Relaxed surfaces of Cu2SiTe3 (P42/mnm)

Miller indices refer to the conventional cell with roughly a = 7.2 Å, c = 12.7 Å. A slab's termination, or an adsorbate's site, needn't be the most stable one. Unless it was free, the lattice is the bulk crystal's, which may come from another functional.

A (001) slab (8 Cu, 4 Si and 12 Te atoms), relaxed in r2SCAN:
24
Lattice="7.2156 0 0 0 7.2156 0 0 0 24.7394" pbc="T T F"
Te 2.117 2.117 7.023
Te 5.098 5.098 7.023
Cu 4.492 2.723 7.745
Cu 2.723 4.492 7.745
Si 1.275 1.275 9.197
Si 5.941 5.941 9.197
Te 5.884 1.332 9.271
Te 1.332 5.884 9.271
Te 2.22 2.22 11.314
Cu 4.814 2.401 11.313
Cu 2.401 4.814 11.313
Te 4.995 4.995 11.314
Cu 1.207 1.207 13.426
Te 5.828 1.388 13.425
Te 1.388 5.828 13.425
Cu 6.009 6.009 13.426
Te 2.276 2.276 15.468
Si 4.883 2.333 15.543
Si 2.333 4.883 15.543
Te 4.94 4.94 15.468
Cu 0.885 0.885 16.994
Cu 6.331 6.331 16.994
Te 5.725 1.491 17.717
Te 1.491 5.725 17.717

A (100) slab (16 Cu, 8 Si and 24 Te atoms), relaxed in r2SCAN with the first 24 atoms held:
48
Lattice="7.2156 0 0 0 12.5772 0 0 0 26.2697" pbc="T T F"
Cu 1.211 2.069 10.738
Cu 1.211 10.508 10.738
Si 1.252 6.289 10.779
Te 5.825 2.095 10.917
Te 5.858 6.289 10.885
Te 5.825 10.482 10.917
Te 2.217 4.193 11.744
Te 2.217 8.384 11.744
Te 2.25 0 11.777
Si 4.86 0 11.883
Cu 4.819 4.219 11.924
Cu 4.819 8.358 11.924
Cu 2.397 4.219 14.346
Cu 2.397 8.358 14.346
Si 2.356 0 14.387
Te 4.966 0 14.493
Te 4.998 4.193 14.525
Te 4.998 8.384 14.525
Te 1.39 2.095 15.352
Te 1.358 6.289 15.385
Te 1.39 10.482 15.352
Cu 6.005 2.069 15.532
Si 5.964 6.289 15.491
Cu 6.005 10.508 15.532
Te 5.019 0 7.071
Te 5.19 4.216 7.154
Te 5.19 8.362 7.154
Si 2.699 0 7.785
Cu 2.806 4.11 7.883
Cu 2.806 8.468 7.883
Te 1.375 2.059 8.085
Te 1.375 10.518 8.085
Te 1.482 6.289 8.198
Cu 5.851 2.059 8.345
Si 6.03 6.289 8.267
Cu 5.851 10.518 8.345
Cu 1.364 2.059 17.925
Cu 1.364 10.518 17.925
Si 1.186 6.289 18.003
Te 5.734 6.289 18.072
Te 5.841 2.059 18.184
Te 5.841 10.518 18.184
Cu 4.41 4.11 18.386
Cu 4.41 8.468 18.386
Si 4.517 0 18.485
Te 2.026 4.216 19.116
Te 2.026 8.362 19.116
Te 2.196 0 19.199

A (101) slab (16 Cu, 8 Si and 24 Te atoms), relaxed in r2SCAN:
48
Lattice="7.2156 0 0 0 14.5 0 0 0 25.0163" pbc="T T F"
Te 5.652 1.352 7.094
Te 5.172 8.602 7.094
Te 1.695 6.242 7.232
Te 1.912 13.492 7.232
Si 0.746 1.01 7.895
Si 2.862 8.26 7.895
Cu 6.583 6.746 8.141
Cu 4.241 13.996 8.141
Cu 4.567 2.219 9.228
Cu 6.257 9.469 9.228
Te 1.968 2.636 9.289
Te 1.64 9.886 9.289
Te 5.518 4.756 9.416
Cu 0.877 5 9.448
Te 5.305 12.006 9.416
Cu 2.73 12.25 9.448
Si 4.773 6.121 11.352
Te 2.147 6.186 11.402
Te 1.461 13.436 11.402
Si 6.051 13.371 11.352
Cu 2.502 1.285 11.519
Cu 1.105 8.535 11.519
Te 5.094 1.187 11.551
Te 5.729 8.437 11.551
Cu 6.11 2.512 13.497
Te 1.486 2.609 13.465
Cu 4.713 9.762 13.497
Te 2.122 9.859 13.465
Te 5.068 4.86 13.614
Te 5.755 12.11 13.614
Si 2.443 4.925 13.664
Si 1.165 12.175 13.664
Cu 6.338 6.046 15.568
Te 1.697 6.291 15.6
Cu 4.485 13.296 15.568
Te 1.911 13.541 15.6
Te 5.576 1.16 15.727
Te 5.247 8.41 15.727
Cu 0.959 1.578 15.789
Cu 2.649 8.828 15.789
Cu 0.633 4.301 16.876
Cu 2.975 11.551 16.876
Si 4.354 2.787 17.121
Si 6.469 10.037 17.121
Te 5.52 4.804 17.785
Te 5.303 12.054 17.785
Te 2.044 2.445 17.922
Te 1.564 9.695 17.922

A (201) slab (24 Cu, 12 Si and 36 Te atoms), relaxed in r2SCAN with the first 28 atoms held:
72
Lattice="7.2156 0 0 0 26.1688 0 0 0 25.7253" pbc="T T F"
Te 2.217 15.509 10.948
Cu 2.397 6.705 11.129
Cu 4.819 15.484 11.128
Te 4.998 6.681 11.309
Te 1.358 4.43 11.557
Si 5.964 4.4 11.659
Cu 1.211 21.856 11.722
Te 5.825 21.782 11.887
Te 2.217 19.537 12.104
Si 2.356 10.75 12.332
Cu 4.819 19.463 12.269
Te 4.966 10.72 12.434
Te 1.39 8.469 12.682
Cu 6.005 8.445 12.862
Cu 1.211 25.834 12.863
Te 5.825 25.81 13.043
Te 2.25 23.559 13.291
Si 4.86 23.53 13.393
Cu 2.397 14.817 13.456
Te 4.998 14.742 13.621
Te 1.39 12.498 13.838
Cu 6.005 12.423 14.003
Si 1.252 3.71 14.066
Te 5.858 3.681 14.168
Te 2.217 1.43 14.416
Cu 4.819 1.405 14.596
Cu 2.397 18.795 14.597
Te 4.998 18.77 14.777
Te 5.636 5.732 6.959
Te 1.915 3.433 7.475
Si 0.74 5.535 7.747
Cu 4.239 4.08 8.308
Te 5.529 9.679 8.295
Te 2.071 7.433 8.611
Te 5.127 24.914 8.606
Cu 4.744 7.262 8.804
Cu 0.7 9.488 8.978
Te 1.66 22.6 9.203
Te 5.605 13.723 9.425
Si 2.809 24.725 9.422
Si 4.761 11.417 9.905
Te 2.091 11.456 9.856
Cu 2.629 2.804 9.958
Cu 6.569 23.35 9.997
Te 5.198 2.57 10.154
Cu 0.765 13.622 10.169
Te 1.564 0.464 10.355
Cu 6.182 0.062 10.506
Te 5.823 17.808 10.539
Si 0.962 17.63 11.17
Si 6.254 16.65 14.555
Cu 1.033 8.048 15.219
Te 1.392 16.472 15.187
Te 5.652 7.646 15.37
Te 2.018 5.54 15.571
Cu 6.451 20.657 15.557
Cu 0.647 10.929 15.728
Cu 4.586 5.306 15.768
Si 2.455 22.862 15.82
Te 5.124 22.823 15.87
Si 4.407 9.554 16.303
Te 1.61 20.556 16.3
Te 5.556 11.68 16.522
Cu 6.515 24.791 16.747
Cu 2.472 0.848 16.922
Te 5.144 0.678 17.114
Te 2.088 9.366 17.12
Cu 2.976 4.031 17.417
Te 1.687 24.6 17.431
Si 6.475 2.575 17.978
Te 5.301 4.678 18.25
Te 1.579 2.378 18.767
